Relaxed structures from a DFT study of Cl on Cu's site at the coherent twin boundary on (111) in Cu (Fm-3m)

They can include metastable forms and reference structures, such as a clean host or a free molecule. Learned potentials proposed many of the starting structures, and made any amorphous part.

A guest at one site (ClCu191), relaxed in r2SCAN:
192
Lattice="7.5852 -4.3793 0 0 8.7586 0 0 0 33.0426" pbc="T T T"
Cu 5.051 -2.916 2.082
Cu 1.303 -0.752 2.149
Cu 3.796 -0.729 2.079
Cu 6.319 -0.728 2.079
Cu 0 1.504 2.149
Cu 2.534 1.463 2.082
Cu 5.056 1.457 2.079
Cu 6.282 3.627 2.149
Cu 1.266 3.652 2.079
Cu 3.79 3.65 2.079
Cu 0 5.833 2.082
Cu 2.529 5.836 2.079
Cu 5.058 -1.458 4.147
Cu 3.794 0.728 4.147
Cu 6.319 0.73 4.147
Cu 2.527 2.921 4.147
Cu 1.266 5.109 4.147
Cu 3.792 5.107 4.147
Cu 6.318 -3.647 4.159
Cu 2.543 -1.468 4.165
Cu 1.268 0.732 4.159
Cu 0 2.936 4.165
Cu 5.042 2.911 4.165
Cu 0 7.295 4.159
Cu 3.797 -2.192 6.211
Cu 6.321 -2.189 6.213
Cu 0 0 6.218
Cu 2.529 -0.001 6.213
Cu 5.057 0 6.212
Cu 1.264 2.191 6.213
Cu 3.788 2.187 6.211
Cu 6.32 2.189 6.213
Cu 0 4.385 6.211
Cu 2.528 4.379 6.212
Cu 5.056 4.378 6.213
Cu 1.265 6.569 6.213
Cu 5.058 -2.92 8.277
Cu 1.265 -0.731 8.277
Cu 3.794 -0.732 8.276
Cu 6.322 -0.728 8.276
Cu 0 1.461 8.277
Cu 2.527 1.459 8.277
Cu 5.055 1.46 8.276
Cu 3.792 3.648 8.276
Cu 6.32 3.649 8.277
Cu 1.263 3.651 8.276
Cu 0 5.841 8.277
Cu 2.53 5.839 8.276
Cu 3.793 -2.19 10.341
Cu 6.321 -2.188 10.34
Cu 0 0 10.34
Cu 2.53 -0.001 10.34
Cu 5.057 0 10.339
Cu 1.264 2.191 10.34
Cu 3.792 2.189 10.341
Cu 6.32 2.189 10.34
Cu 0 4.38 10.341
Cu 2.528 4.379 10.339
Cu 5.056 4.379 10.34
Cu 1.265 6.568 10.34
Cu 6.32 -3.649 12.397
Cu 2.529 -1.46 12.398
Cu 5.057 -1.459 12.398
Cu 1.265 0.73 12.397
Cu 3.793 0.73 12.398
Cu 6.321 0.73 12.398
Cu 0 2.92 12.398
Cu 2.528 2.92 12.398
Cu 5.056 2.919 12.398
Cu 1.264 5.109 12.398
Cu 3.792 5.109 12.398
Cu 0 7.298 12.397
Cu 5.056 -2.919 14.457
Cu 1.265 -0.73 14.456
Cu 3.793 -0.73 14.457
Cu 6.321 -0.73 14.457
Cu 0 1.46 14.456
Cu 2.529 1.46 14.457
Cu 5.056 1.46 14.457
Cu 1.264 3.65 14.457
Cu 3.792 3.649 14.457
Cu 6.321 3.649 14.456
Cu 0 5.838 14.457
Cu 2.529 5.839 14.457
Cu 3.793 -2.19 16.516
Cu 6.321 -2.19 16.516
Cu 0 0 16.516
Cu 2.528 0 16.516
Cu 5.057 0 16.516
Cu 1.264 2.19 16.516
Cu 3.793 2.19 16.516
Cu 6.321 2.19 16.516
Cu 0 4.379 16.516
Cu 2.528 4.379 16.516
Cu 5.057 4.379 16.516
Cu 1.264 6.569 16.516
Cu 6.321 -3.649 18.575
Cu 2.529 -1.46 18.575
Cu 5.056 -1.46 18.574
Cu 1.265 0.73 18.575
Cu 3.793 0.73 18.574
Cu 6.321 0.73 18.574
Cu 0 2.921 18.575
Cu 2.529 2.919 18.574
Cu 5.056 2.919 18.575
Cu 1.264 5.109 18.574
Cu 3.792 5.11 18.574
Cu 0 7.298 18.575
Cu 5.056 -2.919 20.634
Cu 1.265 -0.73 20.634
Cu 3.793 -0.73 20.633
Cu 6.321 -0.73 20.633
Cu 0 1.46 20.634
Cu 2.529 1.46 20.634
Cu 5.057 1.459 20.633
Cu 1.264 3.65 20.633
Cu 3.792 3.65 20.633
Cu 6.32 3.649 20.634
Cu 0 5.838 20.634
Cu 2.528 5.839 20.633
Cu 3.792 -2.189 22.69
Cu 6.32 -2.189 22.692
Cu 0 0 22.691
Cu 2.53 0.001 22.692
Cu 5.057 0 22.692
Cu 1.265 2.19 22.692
Cu 3.793 2.19 22.69
Cu 6.321 2.188 22.692
Cu 0 4.378 22.69
Cu 2.528 4.379 22.692
Cu 5.056 4.38 22.692
Cu 1.264 6.568 22.692
Cu 6.32 -3.649 24.754
Cu 2.527 -1.459 24.754
Cu 5.055 -1.46 24.756
Cu 1.265 0.731 24.754
Cu 3.794 0.732 24.756
Cu 6.322 0.728 24.756
Cu 0 2.918 24.754
Cu 2.53 2.92 24.756
Cu 5.058 2.92 24.754
Cu 1.263 5.108 24.756
Cu 3.792 5.111 24.756
Cu 0 7.298 24.754
Cu 3.788 -2.187 26.82
Cu 6.32 -2.189 26.819
Cu 0 0 26.814
Cu 2.529 0.001 26.819
Cu 5.057 0 26.819
Cu 1.265 2.19 26.819
Cu 3.797 2.192 26.82
Cu 6.321 2.189 26.819
Cu 0 4.374 26.82
Cu 2.528 4.379 26.819
Cu 5.056 4.38 26.819
Cu 1.264 6.568 26.819
Cu 5.042 -2.911 28.866
Cu 1.268 -0.732 28.873
Cu 3.794 -0.728 28.885
Cu 6.319 -0.73 28.885
Cu 0 1.464 28.873
Cu 2.543 1.468 28.866
Cu 5.058 1.458 28.885
Cu 1.266 3.649 28.885
Cu 6.318 3.647 28.873
Cu 3.792 3.651 28.885
Cu 0 5.822 28.866
Cu 2.527 5.837 28.885
Cu 6.282 -3.627 30.883
Cu 2.534 -1.463 30.949
Cu 1.303 0.752 30.883
Cu 0 2.926 30.949
Cu 5.051 2.916 30.949
Cu 0 7.254 30.883
Cu 5.056 -1.457 30.952
Cu 3.796 0.729 30.952
Cu 6.319 0.728 30.952
Cu 2.529 2.923 30.952
Cu 1.266 5.107 30.952
Cu 3.79 5.108 30.952
Cu 3.793 -2.19 33.037
Cu 6.286 -2.128 33.037
Cl 0 0 33.037
Cu 2.599 0 33.037
Cu 5.057 0 33.037
Cu 6.286 2.128 33.037
Cu 3.793 2.19 33.037
Cu 1.3 2.251 33.037
Cu 0 4.379 33.037
Cu 2.528 4.379 33.037
Cu 4.986 4.379 33.037
Cu 1.3 6.508 33.037
